Relaxed structures from a DFT study of the reaction O-MoOCl3* + H → O-MoOCl2* + HCl (ligand's removal by a hydrogen atom; following O-H* + MoOCl4 → O-MoOCl3* + HCl; the grafted Mo is bonded to one O of the surface) on α-cristobalite SiO2(101) with 4.9 single silanols per nm²

They can include metastable forms and reference structures, such as a clean host or a free molecule. Learned potentials proposed many of the starting structures, and made any amorphous part.

A slab (Cl2H15MoO65Si32, net moment 1 μB), relaxed in r2SCAN+rVV10 with the first 40 atoms held:
115
Lattice="12.8567 0 0 -2.0524 12.6918 0 0 0 25" pbc="T T F"
H 7.08 2.814 6
H 3.353 5.987 6
H -0.375 9.16 6
H 8.755 12.333 6
H 1.73 0.184 6.474
H 10.859 3.357 6.474
H 7.132 6.53 6.474
H 3.405 9.703 6.474
O 5.86 1.102 7.332
O 2.133 4.275 7.332
O 11.262 7.448 7.332
O 7.535 10.621 7.332
Si 6.589 2.542 7.355
Si 2.862 5.715 7.355
Si -0.866 8.888 7.355
Si 8.264 12.061 7.355
Si 2.254 0.295 7.843
O 9.267 0.518 7.774
Si 11.383 3.467 7.843
O 5.539 3.691 7.774
Si 7.656 6.64 7.843
O 1.812 6.864 7.774
Si 3.929 9.813 7.843
O 10.941 10.037 7.774
O 0 2.816 7.898
O 9.129 5.989 7.898
O 5.402 9.162 7.898
O 1.675 12.335 7.898
Si 5.232 0.017 8.345
O 2.383 1.84 8.29
Si 1.505 3.19 8.345
O 11.512 5.013 8.29
Si 10.634 6.363 8.345
O 7.785 8.186 8.29
Si 6.907 9.536 8.345
O 4.058 11.358 8.29
O 7.806 2.577 8.414
O 4.078 5.75 8.414
O 0.351 8.923 8.414
O 9.481 12.096 8.414
Si 10.78 11.238 8.85
Si 9.108 1.721 8.857
O 10.409 2.677 8.862
Si 5.375 4.893 8.857
O 6.681 5.845 8.863
Si 1.648 8.064 8.852
O 2.952 9.018 8.864
O -0.775 12.195 8.866
O 5.232 0.646 9.83
O 1.547 3.849 9.806
O 10.663 6.987 9.831
O 6.925 10.164 9.83
O 1.429 7.489 10.344
O 10.578 10.672 10.349
O 8.955 1.171 10.372
O 5.163 4.349 10.364
O 0.053 2.237 11.25
Si 0.864 3.647 11.238
Si 4.587 0.436 11.294
O 9.146 5.393 11.275
Si 9.984 6.78 11.275
O 5.443 8.546 11.281
Si 6.256 9.948 11.279
O 1.77 11.7 11.324
O -0.155 4.859 11.517
O 3.563 1.65 11.6
O 9.011 8.027 11.58
O 5.27 11.183 11.599
Si 9.4 1.397 11.916
Si 5.636 4.541 11.904
Si 1.922 7.684 11.874
Si 11.067 10.879 11.878
O 7.108 3.914 12.105
O 3.392 7.057 12.069
O -0.328 10.244 12.102
O 10.887 0.818 12.202
O -1.65 12.463 12.217
Si 12.45 1.145 12.345
O 9.492 2.963 12.304
O 5.766 6.104 12.314
O 2.045 9.246 12.264
O 5.775 0.479 12.389
O 2.017 3.665 12.359
Si 8.639 4.331 12.397
O 11.132 6.763 12.418
Si 4.919 7.477 12.39
O 7.417 9.95 12.406
Si 1.215 10.625 12.401
Si -0.387 5.91 12.731
Si 3.313 2.769 12.75
O 0.88 6.906 12.84
Si 8.756 9.114 12.755
O 10.011 10.132 12.843
Si 5.031 12.294 12.758
O 8.366 0.587 12.85
O 4.592 3.753 12.856
O 0.028 1.779 13.833
O 8.914 4.946 13.878
O 5.156 8.097 13.875
O 1.459 11.282 13.864
H -0.248 2.697 14.002
O 2.966 2.012 14.126
O -0.586 5.03 14.09
H 8.639 5.853 14.059
H 4.856 8.997 14.05
O 8.548 8.309 14.153
O 4.786 11.501 14.155
H 11.41 5.109 14.516
H 7.684 8.412 14.565
H 0.82 11.123 14.57
H 3.973 11.717 14.625
Mo 1.717 1.348 15.406
Cl -1.279 11.924 15.444
O 0.91 2.431 16.367
Cl 3.425 0.705 16.784

A slab (Cl2H15MoO65Si32, net moment 1 μB), relaxed in r2SCAN+rVV10 with the first 40 atoms held:
115
Lattice="12.8567 0 0 -2.0524 12.6918 0 0 0 25" pbc="T T F"
H 7.08 2.814 6
H 3.353 5.987 6
H -0.375 9.16 6
H 8.755 12.333 6
H 1.73 0.184 6.474
H 10.859 3.357 6.474
H 7.132 6.53 6.474
H 3.405 9.703 6.474
O 5.86 1.102 7.332
O 2.133 4.275 7.332
O 11.262 7.448 7.332
O 7.535 10.621 7.332
Si 6.589 2.542 7.355
Si 2.862 5.715 7.355
Si -0.866 8.888 7.355
Si 8.264 12.061 7.355
Si 2.254 0.295 7.843
O 9.267 0.518 7.774
Si 11.383 3.467 7.843
O 5.539 3.691 7.774
Si 7.656 6.64 7.843
O 1.812 6.864 7.774
Si 3.929 9.813 7.843
O 10.941 10.037 7.774
O 0 2.816 7.898
O 9.129 5.989 7.898
O 5.402 9.162 7.898
O 1.675 12.335 7.898
Si 5.232 0.017 8.345
O 2.383 1.84 8.29
Si 1.505 3.19 8.345
O 11.512 5.013 8.29
Si 10.634 6.363 8.345
O 7.785 8.186 8.29
Si 6.907 9.536 8.345
O 4.058 11.358 8.29
O 7.806 2.577 8.414
O 4.078 5.75 8.414
O 0.351 8.923 8.414
O 9.481 12.096 8.414
Si 9.108 1.722 8.855
O 10.409 2.677 8.863
Si 5.372 4.891 8.857
O 6.68 5.842 8.864
Si 1.65 8.066 8.852
O 2.954 9.019 8.864
Si 10.778 11.238 8.852
O -0.775 12.192 8.865
O 5.262 0.643 9.83
O 1.553 3.845 9.807
O 10.67 6.97 9.841
O 6.913 10.162 9.833
O 8.954 1.172 10.371
O 5.131 4.338 10.355
O 1.442 7.507 10.352
O 10.558 10.68 10.35
O 0.063 2.209 11.231
Si 0.881 3.615 11.24
Si 4.595 0.401 11.277
O 9.153 5.374 11.285
Si 10.003 6.752 11.291
O 5.485 8.49 11.285
Si 6.269 9.908 11.287
O 1.778 11.666 11.263
O -0.139 4.824 11.536
O 3.571 1.609 11.582
O 9.033 8.001 11.601
O 5.244 11.109 11.641
Si 9.406 1.4 11.911
Si 5.628 4.49 11.89
Si 1.936 7.699 11.882
Si 11.071 10.871 11.875
O 7.103 3.857 12.027
O -0.319 10.233 12.041
O 3.401 7.058 12.079
O 10.888 0.81 12.195
O -1.649 12.45 12.236
Si 12.452 1.136 12.344
O 9.488 2.956 12.325
O 5.762 6.047 12.326
O 2.068 9.257 12.295
O 5.763 0.407 12.4
O 2.034 3.619 12.359
Si 8.611 4.313 12.392
O 11.149 6.717 12.438
Si 4.94 7.432 12.394
O 7.44 9.935 12.4
Si 1.208 10.626 12.375
Si -0.352 5.887 12.734
O 8.36 0.582 12.837
Si 3.318 2.707 12.755
O 0.883 6.924 12.835
Si 8.777 9.099 12.765
O 10.033 10.112 12.849
Si 5.049 12.265 12.755
O 4.604 3.689 12.854
O 0.025 1.799 13.817
O 1.252 11.295 13.846
O 8.768 4.924 13.882
O 5.196 8.05 13.88
H -0.227 2.729 13.967
H 8.593 5.859 14.034
O 2.973 1.925 14.11
O -0.475 4.948 14.063
H 4.852 8.929 14.073
O 8.551 8.313 14.172
O 4.841 11.479 14.172
H 2.082 11.49 14.289
H 7.659 8.368 14.533
H -0.791 5.312 14.892
H 4.983 11.965 14.988
Mo 1.676 1.293 15.387
Cl -1.546 12.015 15.535
O 0.992 2.462 16.342
Cl 3.383 0.539 16.723

A slab (Cl2H15MoO65Si32, net moment 1 μB), relaxed in r2SCAN+rVV10 with the first 40 atoms held:
115
Lattice="12.8567 0 0 -2.0524 12.6918 0 0 0 25" pbc="T T F"
H 7.08 2.814 6
H 3.353 5.987 6
H -0.375 9.16 6
H 8.755 12.333 6
H 1.73 0.184 6.474
H 10.859 3.357 6.474
H 7.132 6.53 6.474
H 3.405 9.703 6.474
O 5.86 1.102 7.332
O 2.133 4.275 7.332
O 11.262 7.448 7.332
O 7.535 10.621 7.332
Si 6.589 2.542 7.355
Si 2.862 5.715 7.355
Si -0.866 8.888 7.355
Si 8.264 12.061 7.355
Si 2.254 0.295 7.843
O 9.267 0.518 7.774
Si 11.383 3.467 7.843
O 5.539 3.691 7.774
Si 7.656 6.64 7.843
O 1.812 6.864 7.774
Si 3.929 9.813 7.843
O 10.941 10.037 7.774
O 0 2.816 7.898
O 9.129 5.989 7.898
O 5.402 9.162 7.898
O 1.675 12.335 7.898
Si 5.232 0.017 8.345
O 2.383 1.84 8.29
Si 1.505 3.19 8.345
O 11.512 5.013 8.29
Si 10.634 6.363 8.345
O 7.785 8.186 8.29
Si 6.907 9.536 8.345
O 4.058 11.358 8.29
O 7.806 2.577 8.414
O 4.078 5.75 8.414
O 0.351 8.923 8.414
O 9.481 12.096 8.414
Si 1.65 8.065 8.849
Si 10.78 11.239 8.848
Si 9.107 1.719 8.855
O 10.409 2.676 8.863
Si 5.374 4.891 8.856
O 6.681 5.843 8.864
O 2.952 9.02 8.864
O -0.775 12.196 8.865
O 5.239 0.648 9.829
O 1.544 3.861 9.802
O 10.651 6.974 9.844
O 6.935 10.165 9.828
O 1.44 7.489 10.343
O 10.587 10.676 10.348
O 8.947 1.148 10.359
O 5.149 4.329 10.353
O 0.075 2.212 11.219
Si 0.87 3.629 11.233
Si 4.606 0.427 11.296
O 9.174 5.363 11.303
Si 9.992 6.76 11.303
O 5.467 8.534 11.277
Si 6.281 9.937 11.282
O 1.787 11.693 11.321
O -0.17 4.82 11.543
O 3.576 1.634 11.609
O 9.028 8.005 11.643
O 5.286 11.165 11.605
Si 9.412 1.372 11.896
Si 5.646 4.518 11.886
Si 1.955 7.693 11.864
Si 11.09 10.88 11.872
O 7.107 3.86 12.058
O 3.417 7.051 12.062
O -0.306 10.237 12.089
O 10.903 0.786 12.155
O -1.615 12.461 12.223
Si 12.459 1.131 12.321
O 9.512 2.939 12.269
O 2.027 3.655 12.349
O 5.786 6.079 12.279
O 2.08 9.251 12.256
O 5.795 0.466 12.388
Si 8.624 4.289 12.391
O 11.15 6.714 12.443
Si 4.952 7.456 12.378
O 7.442 9.936 12.403
Si 1.233 10.621 12.4
Si 3.325 2.765 12.743
Si -0.342 5.902 12.733
O 8.389 0.567 12.847
O 0.905 6.922 12.833
Si 8.788 9.127 12.798
O 10.041 10.149 12.846
Si 5.051 12.279 12.76
O 4.601 3.747 12.854
O -0.006 1.797 13.804
O 8.672 4.904 13.886
O 5.202 8.046 13.871
O 1.47 11.248 13.877
H -0.357 2.687 13.979
O 2.966 2.017 14.128
O -0.496 5.017 14.1
H 4.97 8.963 14.058
H 9.476 5.321 14.203
O 4.805 11.498 14.163
O 8.651 8.463 14.263
H 7.797 8.083 14.491
H 0.751 11.24 14.522
H 3.969 11.678 14.605
H -0.088 5.316 14.916
Mo 1.675 1.526 15.431
Cl -1.218 12.063 15.532
O 0.804 2.696 16.23
Cl 3.31 1.082 16.957

A slab (Cl2H15MoO65Si32, net moment 1 μB), relaxed in r2SCAN+rVV10 with the first 40 atoms held:
115
Lattice="12.8567 0 0 -2.0524 12.6918 0 0 0 25" pbc="T T F"
H 7.08 2.814 6
H 3.353 5.987 6
H -0.375 9.16 6
H 8.755 12.333 6
H 1.73 0.184 6.474
H 10.859 3.357 6.474
H 7.132 6.53 6.474
H 3.405 9.703 6.474
O 5.86 1.102 7.332
O 2.133 4.275 7.332
O 11.262 7.448 7.332
O 7.535 10.621 7.332
Si 6.589 2.542 7.355
Si 2.862 5.715 7.355
Si -0.866 8.888 7.355
Si 8.264 12.061 7.355
Si 2.254 0.295 7.843
O 9.267 0.518 7.774
Si 11.383 3.467 7.843
O 5.539 3.691 7.774
Si 7.656 6.64 7.843
O 1.812 6.864 7.774
Si 3.929 9.813 7.843
O 10.941 10.037 7.774
O 0 2.816 7.898
O 9.129 5.989 7.898
O 5.402 9.162 7.898
O 1.675 12.335 7.898
Si 5.232 0.017 8.345
O 2.383 1.84 8.29
Si 1.505 3.19 8.345
O 11.512 5.013 8.29
Si 10.634 6.363 8.345
O 7.785 8.186 8.29
Si 6.907 9.536 8.345
O 4.058 11.358 8.29
O 7.806 2.577 8.414
O 4.078 5.75 8.414
O 0.351 8.923 8.414
O 9.481 12.096 8.414
Si 9.103 1.718 8.849
Si 5.38 4.895 8.849
Si 10.777 11.239 8.848
O 10.409 2.67 8.864
O 6.682 5.849 8.864
Si 1.648 8.065 8.853
O 2.952 9.019 8.865
O -0.773 12.191 8.866
O 5.258 0.637 9.837
O 1.549 3.807 9.836
O 10.651 7.003 9.826
O 6.951 10.171 9.824
O 8.886 1.132 10.337
O 1.438 7.491 10.349
O 10.56 10.67 10.341
O 5.197 4.33 10.351
Si 4.652 0.38 11.307
O 0.122 2.136 11.274
Si 0.904 3.55 11.287
O 9.297 5.309 11.286
Si 10.036 6.748 11.295
O 5.499 8.516 11.25
Si 6.316 9.915 11.279
O 1.826 11.653 11.306
O -0.113 4.747 11.635
O 5.306 11.124 11.626
O 3.623 1.58 11.662
O 9.003 7.929 11.666
Si 9.432 1.313 11.85
Si 5.735 4.538 11.865
Si 1.968 7.651 11.871
Si 11.095 10.833 11.857
O 10.9 0.653 11.986
O 3.447 7.029 12.016
O -0.29 10.182 11.986
O 7.195 3.89 12.055
O 9.578 2.871 12.238
Si 12.419 1.06 12.344
O 5.838 6.093 12.278
O 2.078 9.207 12.305
O -1.624 12.39 12.287
O 5.827 0.416 12.415
O 2.076 3.555 12.411
Si 8.737 4.246 12.379
O 11.235 6.78 12.38
Si 4.971 7.452 12.356
O 7.477 9.907 12.397
Si 1.229 10.579 12.357
Si 3.436 2.759 12.742
O 8.417 0.545 12.845
O 4.692 3.753 12.826
Si -0.337 5.886 12.768
O 0.959 6.851 12.849
Si 8.805 9.072 12.807
O 10.083 10.063 12.843
Si 5.094 12.238 12.777
O -0.286 1.78 13.802
O 5.184 8.054 13.848
O 1.369 11.299 13.81
O 8.845 4.854 13.875
H 4.969 8.979 14.023
O 3.268 2.093 14.234
H 9.72 5.066 14.22
O -0.686 5.179 14.19
O 4.882 11.435 14.173
H -0.386 4.272 14.315
O 8.666 8.454 14.29
H 7.865 7.959 14.489
H 12.649 1.197 14.566
H 1.008 10.856 14.583
H 4.25 11.793 14.806
Mo 3.024 1.355 15.907
Cl -0.745 12.535 15.993
Cl 2.65 12.635 16.541
O 2.771 2.388 17.182

A slab (Cl2H15MoO65Si32, net moment 1 μB), relaxed in r2SCAN+rVV10 with the first 40 atoms held:
115
Lattice="12.8567 0 0 -2.0524 12.6918 0 0 0 27.5" pbc="T T F"
H 7.08 2.814 6
H 3.353 5.987 6
H -0.375 9.16 6
H 8.755 12.333 6
H 1.73 0.184 6.474
H 10.859 3.357 6.474
H 7.132 6.53 6.474
H 3.405 9.703 6.474
O 5.86 1.102 7.332
O 2.133 4.275 7.332
O 11.262 7.448 7.332
O 7.535 10.621 7.332
Si 6.589 2.542 7.355
Si 2.862 5.715 7.355
Si -0.866 8.888 7.355
Si 8.264 12.061 7.355
Si 2.254 0.295 7.843
O 9.267 0.518 7.773
Si 11.383 3.467 7.843
O 5.539 3.691 7.773
Si 7.656 6.64 7.843
O 1.812 6.864 7.773
Si 3.929 9.813 7.843
O 10.941 10.037 7.773
O 0 2.816 7.898
O 9.129 5.989 7.898
O 5.402 9.162 7.898
O 1.675 12.335 7.898
Si 5.232 0.017 8.345
O 2.383 1.84 8.29
Si 1.505 3.19 8.345
O 11.512 5.013 8.29
Si 10.634 6.363 8.345
O 7.785 8.186 8.29
Si 6.907 9.536 8.345
O 4.058 11.358 8.29
O 7.806 2.577 8.414
O 4.078 5.75 8.414
O 0.351 8.923 8.414
O 9.481 12.096 8.414
Si 10.78 11.238 8.85
Si 9.108 1.721 8.857
O 10.409 2.677 8.862
Si 5.375 4.893 8.857
O 6.681 5.845 8.863
Si 1.648 8.064 8.852
O 2.952 9.018 8.864
O -0.775 12.195 8.866
O 5.232 0.646 9.83
O 1.547 3.849 9.806
O 10.663 6.988 9.831
O 6.925 10.164 9.83
O 1.429 7.489 10.344
O 10.578 10.672 10.349
O 8.955 1.171 10.372
O 5.163 4.349 10.364
O 0.053 2.237 11.25
Si 0.864 3.647 11.238
Si 4.587 0.437 11.294
O 9.146 5.393 11.275
Si 9.984 6.78 11.275
O 5.442 8.546 11.281
Si 6.256 9.948 11.279
O 1.769 11.7 11.324
O -0.156 4.859 11.517
O 3.563 1.65 11.599
O 9.011 8.027 11.58
O 5.27 11.184 11.599
Si 9.4 1.397 11.916
Si 5.636 4.542 11.904
Si 1.922 7.684 11.874
Si 11.067 10.879 11.878
O 7.108 3.915 12.106
O 3.392 7.057 12.069
O -0.328 10.244 12.102
O 10.887 0.818 12.202
O -1.65 12.463 12.217
Si 12.45 1.145 12.345
O 9.492 2.963 12.304
O 5.766 6.104 12.314
O 2.045 9.246 12.264
O 5.775 0.479 12.389
O 2.017 3.666 12.359
Si 8.639 4.331 12.397
O 11.132 6.763 12.418
Si 4.919 7.477 12.39
O 7.416 9.95 12.406
Si 1.215 10.626 12.401
Si -0.387 5.91 12.73
Si 3.313 2.769 12.75
O 0.879 6.906 12.84
Si 8.756 9.114 12.755
O 10.011 10.132 12.843
Si 5.031 12.295 12.758
O 8.365 0.587 12.85
O 4.592 3.753 12.856
O 0.028 1.779 13.834
O 8.914 4.946 13.877
O 5.157 8.097 13.875
O 1.459 11.282 13.864
H -0.247 2.697 14.002
O 2.966 2.012 14.126
O -0.586 5.03 14.09
H 8.64 5.853 14.059
H 4.856 8.997 14.05
O 8.548 8.308 14.153
O 4.786 11.501 14.155
H 11.409 5.109 14.515
H 7.684 8.411 14.565
H 0.82 11.123 14.57
H 3.973 11.717 14.625
Mo 1.717 1.348 15.406
Cl -1.279 11.924 15.444
O 0.91 2.43 16.367
Cl 3.425 0.704 16.783

A slab (Cl2H15MoO65Si32, net moment 1 μB), relaxed in r2SCAN+rVV10 with the first 40 atoms held:
115
Lattice="12.8567 0 0 -2.0524 12.6918 0 0 0 27.5" pbc="T T F"
H 7.08 2.814 6
H 3.353 5.987 6
H -0.375 9.16 6
H 8.755 12.333 6
H 1.73 0.184 6.474
H 10.859 3.357 6.474
H 7.132 6.53 6.474
H 3.405 9.703 6.474
O 5.86 1.102 7.332
O 2.133 4.275 7.332
O 11.262 7.448 7.332
O 7.535 10.621 7.332
Si 6.589 2.542 7.355
Si 2.862 5.715 7.355
Si -0.866 8.888 7.355
Si 8.264 12.061 7.355
Si 2.254 0.295 7.843
O 9.267 0.518 7.773
Si 11.383 3.467 7.843
O 5.539 3.691 7.773
Si 7.656 6.64 7.843
O 1.812 6.864 7.773
Si 3.929 9.813 7.843
O 10.941 10.037 7.773
O 0 2.816 7.898
O 9.129 5.989 7.898
O 5.402 9.162 7.898
O 1.675 12.335 7.898
Si 5.232 0.017 8.345
O 2.383 1.84 8.29
Si 1.505 3.19 8.345
O 11.512 5.013 8.29
Si 10.634 6.363 8.345
O 7.785 8.186 8.29
Si 6.907 9.536 8.345
O 4.058 11.358 8.29
O 7.806 2.577 8.414
O 4.078 5.75 8.414
O 0.351 8.923 8.414
O 9.481 12.096 8.414
Si 9.108 1.722 8.855
O 10.409 2.677 8.863
Si 5.372 4.891 8.857
O 6.68 5.842 8.864
Si 1.65 8.066 8.851
O 2.954 9.019 8.864
Si 10.778 11.238 8.852
O -0.775 12.192 8.865
O 5.264 0.643 9.83
O 1.552 3.846 9.806
O 10.671 6.97 9.841
O 6.913 10.161 9.833
O 8.954 1.172 10.371
O 5.13 4.338 10.355
O 1.442 7.507 10.352
O 10.557 10.681 10.351
O 0.067 2.206 11.23
Si 0.882 3.613 11.24
Si 4.596 0.401 11.277
O 9.156 5.372 11.285
Si 10.005 6.75 11.291
O 5.488 8.488 11.285
Si 6.27 9.907 11.288
O 1.78 11.666 11.265
O -0.141 4.819 11.538
O 3.572 1.609 11.581
O 9.035 7.999 11.603
O 5.245 11.107 11.643
Si 9.406 1.399 11.911
Si 5.628 4.489 11.889
Si 1.937 7.699 11.881
Si 11.072 10.869 11.875
O 7.104 3.856 12.023
O -0.318 10.232 12.039
O 3.403 7.058 12.077
O 10.889 0.81 12.193
O -1.649 12.448 12.239
Si 12.453 1.134 12.344
O 9.489 2.955 12.326
O 5.763 6.045 12.326
O 2.068 9.256 12.295
O 5.765 0.407 12.4
O 2.035 3.619 12.358
Si 8.611 4.312 12.392
O 11.151 6.715 12.438
Si 4.941 7.431 12.394
O 7.442 9.934 12.399
Si 1.209 10.626 12.375
Si -0.35 5.885 12.735
O 8.362 0.581 12.836
Si 3.319 2.707 12.754
O 0.885 6.922 12.835
Si 8.778 9.097 12.766
O 10.035 10.109 12.85
Si 5.051 12.264 12.756
O 4.606 3.687 12.854
O 0.024 1.8 13.816
O 1.249 11.293 13.847
O 8.763 4.923 13.882
O 5.196 8.048 13.88
H -0.229 2.73 13.965
H 8.599 5.86 14.033
O 2.973 1.924 14.109
O -0.468 4.947 14.064
H 4.85 8.927 14.074
O 8.552 8.313 14.174
O 4.841 11.479 14.173
H 2.078 11.505 14.283
H 7.659 8.364 14.531
H -0.733 5.321 14.907
H 4.978 11.966 14.989
Mo 1.674 1.297 15.386
Cl -1.55 12.021 15.54
O 0.994 2.471 16.338
Cl 3.382 0.542 16.723

A slab (Cl2H15MoO65Si32, net moment 1 μB), relaxed in r2SCAN+rVV10 with the first 40 atoms held:
115
Lattice="12.8567 0 0 -2.0524 12.6918 0 0 0 27.5" pbc="T T F"
H 7.08 2.814 6
H 3.353 5.987 6
H -0.375 9.16 6
H 8.755 12.333 6
H 1.73 0.184 6.474
H 10.859 3.357 6.474
H 7.132 6.53 6.474
H 3.405 9.703 6.474
O 5.86 1.102 7.332
O 2.133 4.275 7.332
O 11.262 7.448 7.332
O 7.535 10.621 7.332
Si 6.589 2.542 7.355
Si 2.862 5.715 7.355
Si -0.866 8.888 7.355
Si 8.264 12.061 7.355
Si 2.254 0.295 7.843
O 9.267 0.518 7.773
Si 11.383 3.467 7.843
O 5.539 3.691 7.773
Si 7.656 6.64 7.843
O 1.812 6.864 7.773
Si 3.929 9.813 7.843
O 10.941 10.037 7.773
O 0 2.816 7.898
O 9.129 5.989 7.898
O 5.402 9.162 7.898
O 1.675 12.335 7.898
Si 5.232 0.017 8.345
O 2.383 1.84 8.29
Si 1.505 3.19 8.345
O 11.512 5.013 8.29
Si 10.634 6.363 8.345
O 7.785 8.186 8.29
Si 6.907 9.536 8.345
O 4.058 11.358 8.29
O 7.806 2.577 8.414
O 4.078 5.75 8.414
O 0.351 8.923 8.414
O 9.481 12.096 8.414
Si 1.65 8.065 8.849
Si 10.78 11.239 8.848
Si 9.107 1.719 8.855
O 10.409 2.676 8.863
Si 5.374 4.891 8.856
O 6.681 5.843 8.864
O 2.952 9.02 8.864
O -0.775 12.196 8.865
O 5.239 0.648 9.829
O 1.544 3.861 9.802
O 10.651 6.974 9.844
O 6.935 10.165 9.828
O 1.44 7.489 10.343
O 10.587 10.676 10.348
O 8.947 1.148 10.359
O 5.149 4.329 10.353
O 0.075 2.212 11.219
Si 0.869 3.629 11.233
Si 4.606 0.427 11.296
O 9.174 5.363 11.303
Si 9.991 6.76 11.303
O 5.467 8.534 11.277
Si 6.281 9.937 11.282
O 1.787 11.693 11.321
O -0.17 4.82 11.543
O 3.576 1.634 11.609
O 9.028 8.005 11.643
O 5.286 11.165 11.605
Si 9.412 1.372 11.896
Si 5.646 4.518 11.886
Si 1.955 7.693 11.864
Si 11.09 10.88 11.872
O 7.107 3.86 12.058
O 3.417 7.051 12.062
O -0.306 10.238 12.09
O 10.903 0.786 12.155
O -1.615 12.462 12.224
Si 12.459 1.131 12.321
O 9.512 2.939 12.269
O 2.027 3.655 12.349
O 5.786 6.079 12.279
O 2.079 9.251 12.256
O 5.795 0.466 12.388
Si 8.623 4.289 12.391
O 11.15 6.714 12.443
Si 4.952 7.456 12.378
O 7.442 9.936 12.403
Si 1.233 10.621 12.4
Si 3.325 2.765 12.743
Si -0.342 5.902 12.733
O 8.389 0.567 12.847
O 0.905 6.922 12.833
Si 8.788 9.127 12.798
O 10.041 10.149 12.846
Si 5.051 12.279 12.76
O 4.601 3.747 12.854
O -0.006 1.798 13.804
O 8.672 4.904 13.886
O 5.202 8.046 13.871
O 1.47 11.247 13.877
H -0.357 2.688 13.978
O 2.966 2.017 14.128
O -0.496 5.017 14.1
H 4.97 8.963 14.058
H 9.476 5.322 14.203
O 4.805 11.498 14.163
O 8.651 8.463 14.263
H 7.796 8.083 14.491
H 0.75 11.241 14.521
H 3.968 11.677 14.605
H -0.088 5.315 14.915
Mo 1.675 1.527 15.431
Cl -1.217 12.065 15.533
O 0.803 2.698 16.229
Cl 3.309 1.085 16.959

A slab (Cl2H15MoO65Si32, net moment 1 μB), relaxed in r2SCAN+rVV10 with the first 40 atoms held:
115
Lattice="12.8567 0 0 -2.0524 12.6918 0 0 0 27.5" pbc="T T F"
H 7.08 2.814 6
H 3.353 5.987 6
H -0.375 9.16 6
H 8.755 12.333 6
H 1.73 0.184 6.474
H 10.859 3.357 6.474
H 7.132 6.53 6.474
H 3.405 9.703 6.474
O 5.86 1.102 7.332
O 2.133 4.275 7.332
O 11.262 7.448 7.332
O 7.535 10.621 7.332
Si 6.589 2.542 7.355
Si 2.862 5.715 7.355
Si -0.866 8.888 7.355
Si 8.264 12.061 7.355
Si 2.254 0.295 7.843
O 9.267 0.518 7.773
Si 11.383 3.467 7.843
O 5.539 3.691 7.773
Si 7.656 6.64 7.843
O 1.812 6.864 7.773
Si 3.929 9.813 7.843
O 10.941 10.037 7.773
O 0 2.816 7.898
O 9.129 5.989 7.898
O 5.402 9.162 7.898
O 1.675 12.335 7.898
Si 5.232 0.017 8.345
O 2.383 1.84 8.29
Si 1.505 3.19 8.345
O 11.512 5.013 8.29
Si 10.634 6.363 8.345
O 7.785 8.186 8.29
Si 6.907 9.536 8.345
O 4.058 11.358 8.29
O 7.806 2.577 8.414
O 4.078 5.75 8.414
O 0.351 8.923 8.414
O 9.481 12.096 8.414
Si 9.103 1.718 8.849
Si 5.38 4.895 8.849
Si 10.777 11.239 8.848
O 10.409 2.67 8.864
O 6.682 5.849 8.864
Si 1.648 8.065 8.853
O 2.952 9.019 8.865
O -0.773 12.191 8.866
O 5.258 0.637 9.837
O 1.549 3.807 9.836
O 10.651 7.003 9.826
O 6.951 10.171 9.824
O 8.886 1.132 10.337
O 1.438 7.491 10.349
O 10.56 10.67 10.341
O 5.197 4.33 10.351
Si 4.652 0.38 11.307
O 0.122 2.136 11.274
Si 0.904 3.55 11.287
O 9.297 5.309 11.286
Si 10.036 6.748 11.295
O 5.499 8.516 11.25
Si 6.316 9.914 11.279
O 1.826 11.653 11.306
O -0.113 4.747 11.635
O 5.306 11.124 11.626
O 3.623 1.579 11.663
O 9.003 7.929 11.666
Si 9.432 1.313 11.85
Si 5.735 4.538 11.865
Si 1.968 7.651 11.871
Si 11.095 10.833 11.857
O 10.9 0.652 11.986
O 3.447 7.029 12.016
O -0.29 10.182 11.986
O 7.195 3.89 12.055
O 9.578 2.871 12.238
Si 12.419 1.06 12.344
O 5.838 6.093 12.278
O 2.078 9.207 12.305
O -1.624 12.39 12.287
O 5.827 0.416 12.415
O 2.076 3.555 12.411
Si 8.737 4.246 12.379
O 11.235 6.78 12.38
Si 4.971 7.452 12.356
O 7.477 9.907 12.397
Si 1.229 10.579 12.357
Si 3.436 2.759 12.742
O 8.417 0.545 12.845
O 4.692 3.753 12.826
Si -0.337 5.886 12.768
O 0.959 6.851 12.849
Si 8.805 9.072 12.807
O 10.083 10.063 12.843
Si 5.094 12.238 12.777
O -0.286 1.78 13.802
O 5.184 8.054 13.848
O 1.369 11.299 13.81
O 8.845 4.854 13.875
H 4.969 8.979 14.023
O 3.269 2.093 14.234
H 9.72 5.066 14.22
O -0.686 5.179 14.19
O 4.882 11.435 14.173
H -0.386 4.272 14.315
O 8.666 8.454 14.29
H 7.865 7.959 14.489
H 12.65 1.197 14.565
H 1.008 10.856 14.582
H 4.251 11.793 14.806
Mo 3.024 1.355 15.907
Cl -0.745 12.535 15.992
Cl 2.649 12.634 16.541
O 2.771 2.387 17.182
